Relaxed structures from a DFT study of MoCl5 adsorbed on hydroxylated rutile SnO2(110), with 4.7 terminal OH and 4.7 bridging OH per nm²

They can include metastable forms and reference structures, such as a clean host or a free molecule. Learned potentials proposed many of the starting structures, and made any amorphous part.

A slab (Cl5H24MoO108Sn48, net moment 1 μB), relaxed in r2SCAN+rVV10 with the first 90 atoms held:
186
Lattice="11.7086 0 0 4.0184 10.9974 0 0 0 36" pbc="T T F"
H 0.828 0.143 5.003
H 3.453 1.976 5.006
H 6.062 3.806 5
H 8.692 5.643 5.003
H 11.317 7.475 5.007
H 13.927 9.304 5.001
O 2.922 1.295 5.444
O 5.537 3.125 5.444
O 8.164 4.962 5.444
O 10.786 6.794 5.445
O 13.402 8.622 5.445
O 4.319 10.459 5.444
H 6.565 1.755 5.693
H 9.187 3.588 5.692
H 11.807 5.422 5.694
H 2.718 7.256 5.695
H 5.341 9.089 5.694
H 7.963 10.921 5.693
O 7.095 1.01 6.107
O 9.716 2.843 6.107
O 12.337 4.676 6.109
O 3.249 6.51 6.108
O 5.871 8.343 6.108
O 8.492 10.176 6.108
O 9.669 0.12 7.24
O 12.29 1.953 7.241
O 3.202 3.786 7.242
O 5.824 5.619 7.24
O 8.445 7.452 7.241
O 11.066 9.284 7.242
Sn 2.659 1.777 7.392
Sn 5.279 3.61 7.392
Sn 7.901 5.443 7.391
Sn 10.522 7.275 7.392
Sn 13.143 9.109 7.392
Sn 4.056 10.942 7.392
Sn 8.5 1.793 7.465
Sn 11.122 3.626 7.466
Sn 2.034 5.459 7.466
Sn 4.655 7.292 7.465
Sn 7.277 9.125 7.465
Sn 9.898 10.958 7.466
O 4.719 1.633 7.638
O 7.339 3.466 7.635
O 9.961 5.299 7.638
O 12.582 7.132 7.638
O 3.494 8.965 7.635
O 6.116 10.798 7.637
O 7.262 0.776 8.745
O 9.883 2.609 8.745
O 12.504 4.442 8.746
O 3.417 6.274 8.745
O 6.038 8.107 8.745
O 8.659 9.94 8.746
O 11.658 0.071 9.449
O 2.571 1.904 9.449
O 5.192 3.738 9.449
O 7.813 5.571 9.449
O 10.434 7.403 9.45
O 13.056 9.236 9.45
Sn 1.314 0.911 10.747
O 5.114 1.058 10.712
Sn 3.936 2.744 10.747
O 7.735 2.891 10.712
Sn 6.556 4.577 10.747
O 10.356 4.724 10.713
Sn 9.178 6.41 10.747
O 12.977 6.557 10.713
Sn 11.799 8.243 10.747
O 3.89 8.39 10.713
Sn 14.42 10.076 10.748
O 6.511 10.223 10.714
Sn 7.173 0.904 10.802
Sn 9.794 2.737 10.802
Sn 12.415 4.57 10.802
Sn 3.328 6.403 10.802
Sn 5.949 8.236 10.802
Sn 8.57 10.069 10.803
O 9.226 0.759 10.857
O 11.847 2.592 10.857
O 2.76 4.425 10.857
O 5.381 6.258 10.858
O 8.002 8.091 10.858
O 10.623 9.924 10.857
O 2.657 1.782 12.054
O 5.278 3.615 12.054
O 7.899 5.448 12.054
O 10.52 7.28 12.055
O 13.141 9.114 12.055
O 4.054 10.947 12.054
O 7.121 0.969 12.845
O 9.747 2.809 12.844
O 12.369 4.643 12.847
O 5.9 8.301 12.847
O 8.524 10.138 12.847
O 3.281 6.472 12.852
O 12.265 2.002 14.045
O 3.175 3.83 14.042
Sn 11.696 0.02 14.096
O 9.64 0.163 14.05
Sn 8.462 1.844 14.14
Sn 2.611 1.851 14.101
Sn 5.227 3.683 14.102
Sn 11.095 3.683 14.149
Sn 7.85 5.517 14.099
O 5.794 5.662 14.058
Sn 10.475 7.348 14.109
O 8.424 7.493 14.057
Sn 13.093 9.18 14.102
O 11.04 9.326 14.053
Sn 5.846 0.011 14.16
O 4.668 1.697 14.182
O 7.286 3.531 14.183
O 9.912 5.363 14.19
Sn 13.71 5.509 14.154
O 12.531 7.194 14.195
Sn 4.617 7.344 14.166
O 3.442 9.03 14.179
Sn 7.243 9.176 14.15
O 6.065 10.864 14.185
O 7.212 0.86 15.45
O 9.824 2.697 15.43
O 5.993 8.179 15.442
O 8.612 10.008 15.448
O 12.445 4.541 15.464
O 3.338 6.354 15.469
O 11.607 0.148 16.143
O 2.526 1.989 16.154
O 5.136 3.803 16.158
O 7.786 5.615 16.156
O 10.416 7.449 16.181
O 13.014 9.273 16.162
O 3.844 8.454 17.197
O 6.471 10.283 17.238
O 5.061 1.115 17.252
O 7.698 2.954 17.277
O 10.326 4.79 17.316
Sn 1.293 0.947 17.425
Sn 6.524 4.618 17.432
Sn 9.141 6.456 17.439
Sn 14.4 10.118 17.426
Sn 7.119 0.978 17.514
Sn 3.906 2.785 17.451
Sn 9.748 2.784 17.462
Sn 12.373 4.612 17.532
Sn 3.294 6.48 17.531
O 12.908 6.586 17.457
Sn 5.897 8.31 17.499
Sn 11.772 8.299 17.467
Sn 8.525 10.133 17.507
O 9.202 0.792 17.64
O 11.823 2.616 17.59
O 5.371 6.293 17.613
O 7.968 8.126 17.627
O 10.605 9.973 17.635
O 2.725 4.468 17.69
O 2.682 1.736 18.786
O 5.321 3.57 18.789
O 7.915 5.427 18.798
O 10.448 7.372 18.792
O 13.182 9.1 18.798
O 4.093 10.903 18.777
H 3.204 1.002 19.225
H 5.848 2.823 19.213
H 4.631 10.156 19.193
H 8.422 4.717 19.266
H 13.711 8.384 19.255
O 9.596 3.298 19.411
O 3.242 7.117 19.432
O 5.619 8.799 19.433
O 8.272 10.618 19.45
O 6.84 1.454 19.452
H 11.007 4.09 19.592
O 11.875 4.607 19.595
H 10.811 6.976 19.608
H 5.003 8.151 19.816
H 6.302 0.778 19.89
H 7.771 9.935 19.918
H 9.365 2.595 20.031
H 3.016 6.421 20.071
Cl 2.854 4.415 21.027
Cl 12.393 7.029 21.283
Cl 12.055 2.394 21.588
Mo 12.319 4.682 21.622
Cl 10.025 4.916 21.953
Cl 12.822 4.906 23.796
